Relaxed structures from a DFT study of a free-standing (100) film of 6 cation layers cut from monoclinic (P21/c) Hf0.5Zr0.5O2; Hf and Zr in alternate planes, with 2 HF taken up on each face per 27 Å² cell

They can include metastable forms, forms that only their symmetry keeps from distorting, and reference structures, such as a clean host or a free molecule. Many lattices were held, and may come from another functional. Learned potentials proposed many of the starting structures, and made any amorphous part.

A film (4 F, 4 H, 6 Hf, 24 O and 6 Zr atoms), relaxed in r2SCAN+rVV10:
44
Lattice="5.2088 0 0 0 5.2685 0 0 0 29.8" pbc="T T F"
F 3.316 0.553 7.016
H 0.195 0.71 7.032
H 2.385 3.317 7.018
F 4.488 3.187 7.062
O 0.681 0.966 7.828
O 1.91 3.583 7.816
Zr 2.451 0.225 8.716
Hf 0.18 2.855 8.741
O 3.875 1.564 9.613
O 3.961 4.178 9.612
O 1.377 1.618 10.105
O 1.255 4.236 10.102
Zr 5.018 0.302 10.987
Hf 2.813 2.939 10.984
O 4.395 2.117 12.012
O 3.401 4.744 11.989
O 1.785 2.871 12.745
O 0.798 0.243 12.775
Hf 0.218 2.05 13.777
Zr 2.403 4.685 13.774
O 3.873 0.725 14.639
O 3.963 3.338 14.634
O 1.359 0.834 15.168
O 1.268 3.447 15.163
Hf 2.822 2.122 16.025
Zr 5.007 4.755 16.028
O 3.402 3.931 17.027
O 4.39 1.304 17.055
O 1.79 2.057 17.79
O 0.794 4.699 17.814
Hf 0.208 1.237 18.818
Zr 2.413 3.875 18.815
O 3.981 2.557 19.696
O 3.859 5.208 19.7
O 1.356 0 20.19
O 1.27 2.613 20.189
Hf 2.784 1.322 21.061
Zr 5.055 3.952 21.086
O 4.512 0.593 21.986
O 3.286 3.211 21.974
F 1.88 0.996 22.739
H 4.99 0.861 22.782
H 2.796 3.469 22.767
F 0.716 3.629 22.784
